Relaxed point defects in CeO2 (Fm-3m)

Each is one defect in a periodic cell, named by the atoms that it adds and removes. Nearby atoms may have rearranged, and its site needn't be the most stable one. Unless it was free, the lattice is the bulk crystal's, which may come from another functional.

One interstitial F atom (Ce20FO40, charge +3), loosely relaxed in r2SCAN:
61
Lattice="-2.7188 5.4376 8.1563 8.1563 5.4376 2.7188 -8.1563 5.4376 -2.7188" pbc="T T T"
F -6.77 6.5 -1.393
O -4.056 4.036 -1.348
Ce -2.638 2.697 0.002
Ce -5.378 5.324 0.039
Ce -2.792 8.127 -0.014
O -6.847 6.744 1.349
O -1.391 6.796 1.312
O -1.39 9.469 1.345
O 1.377 3.211 1.383
O -4.003 4.05 1.356
O -1.289 4.063 1.408
O 1.341 4.538 1.381
O -4.115 6.762 1.353
O 1.363 6.822 1.356
O 4.114 6.8 1.404
O 1.354 9.443 1.363
O -4.103 9.498 1.363
Ce -2.714 5.446 2.719
Ce -5.47 8.106 2.711
Ce 0.02 8.137 2.709
Ce -2.713 10.786 2.735
Ce 2.833 5.536 2.823
Ce -0.184 2.612 2.899
O 1.289 4.049 4.047
O -1.419 4.016 4.114
O -1.334 6.746 4.056
O 6.845 6.741 4.115
O -4.078 6.791 4.078
O 1.425 6.785 4.087
O 4.166 6.793 4.108
O -9.567 9.484 4.078
O -6.818 9.468 4.06
O -4.079 9.463 4.074
O -1.334 9.467 4.099
O 1.413 9.48 4.079
O -4.079 12.178 4.073
O -1.414 12.172 4.127
Ce -0.019 5.388 5.412
Ce -2.688 8.111 5.442
Ce 2.798 8.15 5.412
Ce -5.437 10.791 5.427
Ce 0.019 10.821 5.46
Ce -2.806 13.583 5.468
O 1.411 6.732 6.752
O -4.043 6.758 6.802
O -1.313 6.751 6.782
O -4.056 9.496 6.787
O -1.296 9.489 6.847
O 1.412 9.455 6.761
O 4.077 9.511 6.795
O -6.834 12.186 6.76
O -4.157 12.228 6.761
O -1.419 12.226 6.787
O 1.333 12.182 6.811
Ce 0.176 8.046 7.975
Ce -2.837 10.971 8.043
Ce -2.778 16.198 8.114
Ce 2.712 10.878 8.152
Ce -0.022 13.576 8.166
O 1.288 9.511 9.466
O 4.004 9.489 9.517

One interstitial F atom (Ce39FO78, charge -1), relaxed in r2SCAN:
118
Lattice="-8.1563 5.4376 8.1563 -8.1563 -8.1563 5.4376 8.1563 5.4376 8.1563" pbc="T T T"
O -1.355 -1.365 1.354
Ce -2.713 -0.01 2.712
O -4.014 1.294 4.014
O -4.08 -4.078 4.078
O -4.086 -1.369 4.083
O -1.357 -1.361 4.075
O -1.35 1.366 4.087
O 1.362 1.359 4.079
Ce -8.163 -8.147 5.444
Ce -5.438 -5.444 5.436
Ce -2.725 -2.717 5.434
Ce -5.437 0.041 5.439
Ce -0.003 0.007 5.435
F -5.435 2.719 5.437
Ce -2.759 2.719 5.438
Ce 2.719 2.719 5.437
O -6.798 -6.798 6.801
O -6.797 -4.081 6.795
O -4.079 -4.081 6.796
O -6.79 -1.37 6.789
O -4.086 -1.37 6.788
O -1.364 -1.354 6.791
O -1.349 1.368 6.79
O 1.362 1.361 6.797
O -1.349 4.072 6.788
O 1.362 4.079 6.794
O 4.076 4.079 6.795
O -6.861 1.295 6.862
O -4.013 1.295 6.863
O -6.861 4.143 6.86
O -4.013 4.144 6.86
Ce -5.438 -2.716 8.147
Ce -5.437 2.72 8.116
Ce -0.002 2.717 8.149
Ce -8.159 -5.435 8.163
Ce -8.163 -0.007 8.166
Ce -2.713 -0.007 8.166
O -9.506 -4.087 9.522
O -6.795 -4.08 9.515
O -4.081 -4.08 9.515
O -9.521 -1.365 9.522
O -6.797 -1.364 9.514
O -4.078 -1.363 9.515
O -1.354 -1.365 9.521
O -9.518 1.357 9.516
O -6.79 1.365 9.526
O -4.085 1.364 9.525
O -1.357 1.357 9.517
O 1.36 1.362 9.516
O -6.789 4.069 9.525
O -4.086 4.07 9.526
O -1.364 4.073 9.509
O 1.359 4.08 9.512
O 4.078 4.079 9.511
Ce -8.159 -2.726 10.877
Ce -2.717 -2.726 10.877
Ce -10.882 -0.002 10.878
Ce -5.438 0.001 10.868
Ce 0.006 -0.002 10.878
Ce -8.15 2.716 10.873
Ce -2.725 2.716 10.873
Ce 2.719 2.725 10.876
Ce -5.438 5.428 10.872
Ce -0.006 5.428 10.868
O -9.513 -1.358 12.236
O -6.798 -1.358 12.232
O -4.078 -1.358 12.231
O -1.362 -1.358 12.237
O -12.242 -1.349 12.23
O -9.516 1.359 12.234
O -6.795 1.359 12.234
O -4.081 1.359 12.235
O -1.359 1.359 12.234
O 1.361 1.359 12.235
O -6.797 4.077 12.237
O -4.078 4.077 12.236
O -1.362 4.077 12.232
O 1.367 4.068 12.239
O 1.294 6.732 12.171
O -4.081 6.796 12.236
O -1.37 6.803 12.242
Ce -10.869 -2.709 13.6
Ce -5.438 -2.709 13.596
Ce -8.15 0.003 13.595
Ce -2.725 0.003 13.595
Ce -5.438 2.718 13.6
Ce 0.006 2.72 13.59
Ce -2.716 5.444 13.591
Ce 0.04 8.156 13.594
O -6.789 -1.351 14.943
O -4.087 -1.35 14.943
O -6.79 1.354 14.944
O -4.085 1.354 14.942
O -1.355 4.084 14.947
O -1.37 6.806 14.947
O -1.369 9.509 14.944
O -12.234 -1.361 14.957
O -9.511 -1.353 14.959
O -1.364 -1.354 14.958
O -9.518 1.362 14.951
O -1.357 1.362 14.952
O -6.798 4.082 14.953
O -4.078 4.082 14.954
O -4.08 6.799 14.953
Ce -10.873 0.002 16.319
Ce -8.163 2.725 16.303
Ce -2.713 2.726 16.302
Ce -5.438 5.435 16.321
Ce -2.717 8.154 16.305
Ce -5.438 -0.001 16.353
O -6.862 1.424 17.607
O -4.014 1.424 17.606
O -9.527 1.35 17.679
O -6.79 4.089 17.68
O -4.086 4.089 17.68
O -4.079 6.8 17.673
Ce -5.438 2.678 19.03
O -6.79 4.088 20.385

One interstitial F atom (Ce39FO78, charge +1), loosely relaxed in r2SCAN:
118
Lattice="-8.1563 5.4376 8.1563 -8.1563 -8.1563 5.4376 8.1563 5.4376 8.1563" pbc="T T T"
O -1.377 -1.373 1.34
Ce -2.746 -0.024 2.729
O -4.03 -4.085 4.031
O -4.093 -1.367 4.091
O -1.355 -1.36 4.075
O -1.426 1.341 4.143
O 1.315 1.337 4.052
O -4.103 1.362 4.088
Ce -5.27 -5.476 5.275
Ce -2.71 -2.708 5.442
Ce -5.451 0.022 5.445
Ce 2.695 2.735 5.422
Ce 0.003 -0.014 5.46
Ce -2.767 2.726 5.484
F -6.789 -7.023 6.791
O -6.796 -4.845 6.801
O -4.06 -4.068 6.773
O -6.809 -3.452 6.809
O -1.345 -1.354 6.803
O -4.048 -1.337 6.836
O -6.793 -1.167 6.792
O -6.803 1.442 6.792
O -4.085 1.373 6.818
O -1.36 1.367 6.821
O 1.356 1.365 6.782
O -6.831 4.103 6.793
O -4.1 4.084 6.818
O -1.367 4.084 6.806
O 1.359 4.085 6.798
O 4.07 4.087 6.796
Ce -8.135 0.023 8.136
Ce -2.685 0.026 8.168
Ce -5.457 2.725 8.168
Ce 0.005 2.727 8.155
Ce -2.695 5.426 8.155
Ce -8.323 -5.477 8.319
Ce -5.328 -2.607 8.259
O -6.82 -4.077 9.537
O -4.07 -4.047 9.521
O -9.483 -1.364 9.484
O -6.747 -1.342 9.537
O -1.332 -1.348 9.535
O -9.507 1.362 9.5
O -6.792 1.359 9.527
O -4.072 1.372 9.525
O -1.346 1.366 9.529
O 1.363 1.363 9.508
O -6.807 4.042 9.527
O -4.077 4.075 9.541
O -1.359 4.083 9.5
O 1.359 4.088 9.505
O 4.068 4.077 9.522
O -9.558 -4.081 9.555
O -4.026 -1.321 9.565
Ce -10.822 -0.002 10.822
Ce -0.002 5.468 10.844
Ce -8.136 -2.705 10.88
Ce -2.701 -2.707 10.894
Ce -5.429 0.025 10.91
Ce 0.026 0.004 10.892
Ce -8.156 2.716 10.877
Ce -2.728 2.707 10.855
Ce 2.707 2.726 10.865
Ce -5.387 5.365 10.934
O -12.168 -1.376 12.172
O -9.485 -1.357 12.217
O -6.778 -1.35 12.242
O -9.498 1.361 12.224
O -6.787 1.366 12.243
O -1.363 1.379 12.23
O 1.387 1.366 12.216
O -4.079 4.071 12.247
O -1.399 4.12 12.188
O 1.323 4.098 12.205
O -4.106 6.798 12.214
O -1.382 6.821 12.214
O 1.338 6.808 12.225
O -4.055 -1.351 12.261
O -1.333 -1.37 12.267
O -4.07 1.363 12.253
O -6.78 4.07 12.25
Ce -0.104 2.826 13.482
Ce -5.432 -2.71 13.593
Ce -8.151 0.011 13.586
Ce -2.704 0.003 13.622
Ce -5.438 2.711 13.618
Ce -2.736 5.473 13.596
Ce -0.01 8.158 13.572
O -12.25 -1.376 14.914
O -9.524 -1.347 14.935
O -6.795 -1.349 14.948
O -9.514 1.368 14.947
O -4.085 4.089 14.949
O -1.38 4.1 14.906
O -4.092 6.811 14.934
O -1.373 6.808 14.939
O -1.379 9.512 14.943
O -4.065 -1.361 14.971
O -1.336 -1.387 15.001
O -6.799 1.364 14.96
O -4.083 1.36 14.963
O -1.382 1.36 14.972
O -6.799 4.081 14.966
Ce -10.889 0.015 16.29
Ce -5.442 0.001 16.317
Ce -8.156 2.723 16.322
Ce -2.723 2.73 16.299
Ce -5.433 5.442 16.31
Ce -2.743 8.149 16.306
Ce -0.052 10.799 16.27
O -4.061 4.078 17.647
O -9.526 1.375 17.664
O -6.803 1.365 17.67
O -4.097 1.362 17.682
O -6.781 4.085 17.687
O -4.073 6.795 17.65
Ce -5.443 2.708 19.011
O -6.753 4.069 20.414

One interstitial F atom (Ce39FO78, atomic moments summing to 0.9 μB), relaxed in r2SCAN:
118
Lattice="-8.1563 5.4376 8.1563 -8.1563 -8.1563 5.4376 8.1563 5.4376 8.1563" pbc="T T T"
O -1.354 -1.366 1.354
Ce -2.711 -0.009 2.711
O -4.015 1.295 4.014
O -4.08 -4.078 4.078
O -4.084 -1.368 4.083
O -1.357 -1.362 4.075
O -1.349 1.365 4.087
O 1.361 1.359 4.079
Ce -8.164 -8.147 5.445
Ce -5.438 -5.443 5.435
Ce -2.726 -2.716 5.434
Ce -5.437 0.04 5.439
Ce -0.004 0.008 5.434
F -5.436 2.719 5.438
Ce -2.758 2.719 5.438
Ce 2.719 2.719 5.438
O -6.797 -6.797 6.801
O -6.798 -4.081 6.796
O -4.078 -4.081 6.797
O -6.789 -1.369 6.789
O -4.087 -1.37 6.788
O -1.363 -1.354 6.792
O -1.35 1.368 6.791
O 1.362 1.361 6.798
O -1.348 4.072 6.789
O 1.361 4.078 6.795
O 4.077 4.079 6.796
O -6.861 1.296 6.861
O -4.013 1.296 6.862
O -6.859 4.142 6.861
O -4.014 4.143 6.86
Ce -5.438 -2.715 8.146
Ce -5.438 2.719 8.117
Ce -0.004 2.717 8.15
Ce -8.16 -5.436 8.163
Ce -8.162 -0.006 8.165
Ce -2.713 -0.006 8.165
O -9.507 -4.087 9.522
O -6.794 -4.079 9.515
O -4.081 -4.08 9.514
O -9.519 -1.364 9.522
O -6.798 -1.364 9.515
O -4.077 -1.364 9.516
O -1.355 -1.365 9.521
O -9.52 1.356 9.517
O -6.79 1.365 9.526
O -4.086 1.364 9.525
O -1.356 1.356 9.518
O 1.359 1.362 9.516
O -6.789 4.07 9.525
O -4.086 4.07 9.526
O -1.365 4.071 9.51
O 1.36 4.079 9.512
O 4.078 4.078 9.511
Ce -8.16 -2.727 10.879
Ce -2.715 -2.727 10.878
Ce -10.882 -0.002 10.879
Ce -5.438 0.003 10.869
Ce 0.007 -0.003 10.879
Ce -8.151 2.716 10.872
Ce -2.724 2.716 10.872
Ce 2.719 2.724 10.878
Ce -5.438 5.429 10.873
Ce -0.007 5.428 10.868
O -12.241 -1.35 12.231
O -9.514 -1.357 12.237
O -6.797 -1.358 12.231
O -4.079 -1.359 12.231
O -1.361 -1.357 12.237
O -9.516 1.359 12.235
O -6.797 1.359 12.234
O -4.078 1.359 12.235
O -1.36 1.359 12.234
O 1.362 1.359 12.235
O -6.796 4.077 12.238
O -4.079 4.076 12.237
O -1.361 4.076 12.232
O 1.366 4.069 12.238
O 1.296 6.733 12.172
O -4.08 6.796 12.236
O -1.371 6.802 12.242
Ce -10.868 -2.709 13.602
Ce -5.438 -2.71 13.596
Ce -8.151 0.003 13.597
Ce -2.724 0.003 13.597
Ce -5.438 2.716 13.6
Ce 0.007 2.721 13.59
Ce -2.715 5.445 13.59
Ce 0.04 8.156 13.594
O -6.789 -1.351 14.943
O -4.086 -1.351 14.943
O -6.79 1.354 14.944
O -4.085 1.354 14.943
O -1.356 4.083 14.947
O -1.368 6.806 14.948
O -1.37 9.509 14.944
O -12.235 -1.36 14.957
O -9.51 -1.352 14.959
O -1.365 -1.353 14.958
O -9.519 1.363 14.951
O -1.356 1.363 14.952
O -6.798 4.082 14.953
O -4.077 4.083 14.954
O -4.081 6.798 14.953
Ce -10.872 0.001 16.319
Ce -8.162 2.725 16.304
Ce -2.713 2.725 16.304
Ce -5.438 5.434 16.323
Ce -2.715 8.155 16.306
Ce -5.437 0 16.352
O -6.862 1.422 17.608
O -4.014 1.423 17.608
O -9.525 1.35 17.678
O -6.788 4.088 17.681
O -4.087 4.088 17.68
O -4.077 6.8 17.673
Ce -5.437 2.678 19.03
O -6.791 4.087 20.386

One interstitial F atom (Ce20FO40, charge +1), loosely relaxed in HSE06:
61
Lattice="-2.7188 5.4376 8.1563 8.1563 5.4376 2.7188 -8.1563 5.4376 -2.7188" pbc="T T T"
F -6.779 6.546 -1.381
O -4.06 4.032 -1.324
Ce -2.648 2.695 0.01
Ce -2.788 8.13 -0.014
Ce -5.384 5.319 0.054
O -6.849 6.734 1.343
O -1.4 6.771 1.317
O -1.381 9.468 1.324
O 1.363 3.287 1.366
O -4.056 4.041 1.369
O -1.379 4.043 1.371
O 1.347 4.671 1.373
O -4.116 6.754 1.356
O 4.118 6.773 1.396
O 1.36 6.956 1.357
O -4.09 9.495 1.373
O 1.355 9.516 1.363
Ce -2.714 5.423 2.716
Ce -5.474 8.11 2.722
Ce 0.027 8.132 2.693
Ce -2.708 10.8 2.738
Ce 2.832 5.508 2.815
Ce -0.153 2.632 2.877
O -1.392 4.022 4.099
O 1.327 4.027 4.123
O -1.335 6.741 4.062
O 6.852 6.735 4.116
O -4.078 6.764 4.079
O 1.422 6.761 4.079
O 4.151 6.784 4.105
O -9.556 9.467 4.077
O -6.809 9.471 4.099
O -4.078 9.464 4.075
O -1.346 9.471 4.061
O 1.4 9.466 4.082
O -4.08 12.184 4.077
O -1.407 12.173 4.122
Ce 0.009 5.38 5.42
Ce -2.683 8.108 5.433
Ce 2.769 8.124 5.433
Ce -5.446 10.801 5.418
Ce -2.77 13.56 5.441
Ce -0.007 10.816 5.453
O -1.31 6.737 6.795
O 1.404 6.735 6.753
O -4.042 6.754 6.801
O -4.065 9.494 6.78
O -1.324 9.466 6.763
O 1.391 9.459 6.774
O 4.078 9.485 6.796
O -6.837 12.177 6.76
O -4.143 12.222 6.768
O -1.418 12.199 6.794
O 1.335 12.179 6.804
Ce 0.15 8.066 7.999
Ce -2.828 10.945 8.056
Ce -2.774 16.194 8.101
Ce 2.712 10.859 8.156
Ce -0.027 13.569 8.181
O 1.372 9.485 9.499
O 4.055 9.478 9.504

One interstitial F atom (Ce20FO40, atomic moments summing to 0.9 μB), loosely relaxed in HSE06:
61
Lattice="-2.7188 5.4376 8.1563 8.1563 5.4376 2.7188 -8.1563 5.4376 -2.7188" pbc="T T T"
O -6.834 6.817 -1.379
O -4.088 6.81 -1.35
O -4.089 4.069 -1.333
Ce -2.716 2.738 -0.007
Ce -5.442 5.412 0
Ce 0.005 5.441 0.006
Ce -2.724 8.151 0.009
O -1.344 4.041 1.332
O -6.737 6.656 1.295
O 1.39 6.823 1.338
O -4.147 9.516 1.349
O -4.075 4.081 1.371
O 1.365 4.098 1.416
O -4.058 6.813 1.381
O -1.339 6.778 1.367
O -1.396 9.498 1.372
O 1.347 9.519 1.362
Ce 2.782 5.515 2.648
F -7.998 8.311 2.559
Ce -0.051 2.661 2.702
Ce -2.724 5.428 2.714
Ce 8.133 5.44 2.73
Ce 0.003 8.145 2.732
Ce -2.75 10.847 2.717
Ce -5.422 8.101 2.762
O -1.471 4.144 4.005
O -1.426 12.186 4.014
O 1.355 4.05 4.074
O 1.359 6.713 4.069
O -4.061 6.786 4.078
O -1.346 6.82 4.107
O 4.08 6.806 4.058
O 6.781 6.789 4.075
O 1.352 9.436 4.085
O -4.06 9.477 4.066
O -1.349 9.517 4.099
O -9.565 9.582 4.12
O -4.108 12.217 4.078
O -6.728 9.599 4.18
Ce 2.697 8.145 5.442
Ce -2.711 8.167 5.447
Ce 0.007 10.886 5.43
Ce -2.711 13.594 5.425
Ce -0.045 5.458 5.478
Ce -5.441 10.89 5.454
O -4.081 6.804 6.8
O -1.366 6.809 6.797
O 1.317 6.828 6.792
O -4.076 9.532 6.788
O -1.36 9.526 6.823
O 1.334 9.521 6.788
O 4.037 9.485 6.812
O -1.369 12.226 6.802
O 1.428 12.195 6.847
O -4.072 12.25 6.806
Ce 2.741 10.852 8.149
Ce 0.004 13.626 8.115
Ce -0.013 8.172 8.168
O 1.371 9.537 9.507
O 4.076 9.505 9.521
O 1.358 12.246 9.512

One interstitial F atom (Ce20FO40, charge -1), loosely relaxed in HSE06:
61
Lattice="-2.7188 5.4376 8.1563 8.1563 5.4376 2.7188 -8.1563 5.4376 -2.7188" pbc="T T T"
O -4.079 4.068 -1.357
O -6.81 6.805 -1.375
Ce -0.004 0.012 0.009
Ce -2.72 2.719 -0.003
Ce -5.432 5.425 -0.015
Ce -0.004 5.424 0.008
Ce -2.718 8.156 -0.004
O 1.346 4.069 1.343
O -6.735 6.73 1.288
O -4.083 4.077 1.357
O -1.358 4.066 1.351
O -4.071 6.808 1.357
O -1.359 6.795 1.36
O 1.37 6.806 1.368
O 4.078 6.806 1.362
O -4.072 9.505 1.356
O -1.359 9.515 1.361
O 1.372 9.506 1.369
Ce -2.733 5.449 2.712
Ce 2.724 5.45 2.702
F -8.153 8.156 2.713
Ce -5.483 8.155 2.712
Ce 0.01 8.155 2.73
Ce -2.731 10.861 2.713
Ce -0.003 2.717 2.761
O -1.427 4.143 4.014
O 1.421 4.143 4.006
O -1.428 12.17 4.015
O -4.065 6.805 4.065
O -1.347 6.803 4.082
O 1.353 6.803 4.088
O 4.075 6.796 4.076
O 6.797 6.807 4.068
O -4.067 9.505 4.065
O -1.346 9.508 4.082
O 1.353 9.507 4.088
O -9.575 9.578 4.144
O -6.729 9.581 4.136
O -4.091 12.242 4.087
Ce 0 5.395 5.435
Ce -2.703 8.156 5.424
Ce 2.705 8.155 5.446
Ce -5.424 10.889 5.439
Ce -0.001 10.917 5.434
Ce -2.677 13.593 5.438
O -4.074 6.798 6.794
O -1.353 6.801 6.781
O 1.347 6.804 6.787
O -4.074 9.515 6.793
O -1.352 9.508 6.782
O 1.346 9.509 6.786
O 4.065 9.506 6.807
O -6.797 12.234 6.79
O -4.082 12.245 6.794
O -1.418 12.169 6.861
O 1.429 12.17 6.855
Ce -0.01 8.155 8.139
Ce 0.003 13.592 8.111
Ce 2.731 10.86 8.159
O 1.358 9.514 9.509
O 4.073 9.505 9.512

One interstitial F atom (Ce20FO40, charge +3), loosely relaxed in HSE06:
61
Lattice="-2.7188 5.4376 8.1563 8.1563 5.4376 2.7188 -8.1563 5.4376 -2.7188" pbc="T T T"
F -6.783 6.465 -1.379
Ce -2.625 2.691 -0.002
Ce -5.37 5.315 0.04
Ce -2.808 8.13 -0.005
O -1.401 6.8 1.303
O 1.365 3.187 1.37
O -3.99 4.054 1.352
O -1.263 4.074 1.42
O 1.336 4.476 1.382
O -6.854 6.756 1.372
O -4.119 6.762 1.355
O 1.366 6.79 1.356
O 4.125 6.804 1.412
O 1.354 9.411 1.359
O -4.108 9.507 1.366
O -1.388 9.478 1.351
Ce -2.71 5.448 2.724
Ce -5.474 8.106 2.718
Ce 0.033 8.133 2.702
Ce -2.717 10.786 2.741
Ce 2.848 5.562 2.838
Ce -0.21 2.608 2.931
O 1.268 4.064 4.02
O -1.332 6.737 4.047
O -6.825 9.464 4.046
O -1.425 4.012 4.127
O -4.078 6.789 4.077
O 1.437 6.793 4.084
O 4.17 6.799 4.109
O 6.84 6.751 4.115
O -9.584 9.492 4.087
O -4.077 9.462 4.076
O -1.328 9.464 4.108
O 1.431 9.49 4.069
O -4.08 12.185 4.075
O -1.412 12.173 4.124
Ce -0.022 5.388 5.409
Ce -2.68 8.106 5.438
Ce 2.809 8.148 5.412
Ce -5.44 10.789 5.412
Ce 0.022 10.819 5.463
Ce -2.813 13.586 5.463
O 1.423 9.451 6.747
O 1.409 6.735 6.751
O -4.037 6.763 6.8
O -1.301 6.761 6.772
O -6.773 9.48 6.804
O -4.05 9.507 6.788
O 4.077 9.51 6.795
O -6.83 12.194 6.759
O -4.163 12.233 6.762
O -1.432 12.234 6.786
O 1.333 12.174 6.822
O -1.275 9.503 6.863
Ce 0.207 8.047 7.944
Ce -2.844 10.999 8.031
Ce -2.79 16.191 8.112
Ce 2.713 10.882 8.152
Ce -0.034 13.571 8.172
O 1.262 9.52 9.456
O 3.993 9.489 9.52

One interstitial F atom (Ce20FO40, charge +2, atomic moments summing to 0.9 μB), loosely relaxed in HSE06:
61
Lattice="-2.7188 5.4376 8.1563 8.1563 5.4376 2.7188 -8.1563 5.4376 -2.7188" pbc="T T T"
F -6.796 6.523 -1.362
O -4.059 4.042 -1.342
Ce -2.63 2.71 0.011
Ce -5.378 5.317 0.046
Ce -2.806 8.147 -0.013
O -4.124 6.768 1.345
O -1.408 6.791 1.301
O -1.378 9.477 1.341
O 1.359 3.271 1.359
O -4.023 4.055 1.36
O -1.316 4.066 1.387
O 1.344 4.569 1.375
O -6.861 6.742 1.369
O 4.131 6.792 1.414
O 1.363 6.867 1.356
O -4.094 9.512 1.374
O 1.359 9.468 1.358
Ce -2.711 5.435 2.714
Ce -5.475 8.105 2.719
Ce 0.035 8.125 2.694
Ce 2.867 5.554 2.843
Ce -2.708 10.79 2.753
Ce -0.193 2.595 2.924
O -1.409 4.001 4.11
O 1.305 4.04 4.062
O -1.328 6.728 4.051
O 6.846 6.747 4.13
O -4.078 6.771 4.078
O 1.441 6.776 4.076
O 4.17 6.801 4.115
O -9.57 9.477 4.083
O -6.816 9.457 4.067
O -4.078 9.46 4.076
O -1.338 9.454 4.088
O 1.414 9.476 4.071
O -4.078 12.188 4.077
O -1.413 12.156 4.138
Ce 0.003 5.368 5.402
Ce -2.68 8.104 5.435
Ce 2.794 8.14 5.424
Ce -5.447 10.791 5.401
Ce -2.794 13.577 5.449
Ce -0.001 10.805 5.471
O 1.413 6.72 6.735
O -6.843 12.188 6.743
O -1.295 6.744 6.783
O -4.03 6.768 6.81
O 1.41 9.441 6.762
O -4.06 9.512 6.778
O -1.303 9.481 6.818
O 4.078 9.498 6.796
O -4.169 12.238 6.759
O -1.441 12.214 6.794
O 1.329 12.167 6.821
Ce 0.193 8.035 7.95
Ce -2.864 10.991 8.028
Ce -2.777 16.192 8.108
Ce 2.712 10.873 8.158
Ce -0.033 13.563 8.179
O 1.312 9.507 9.485
O 4.022 9.492 9.513
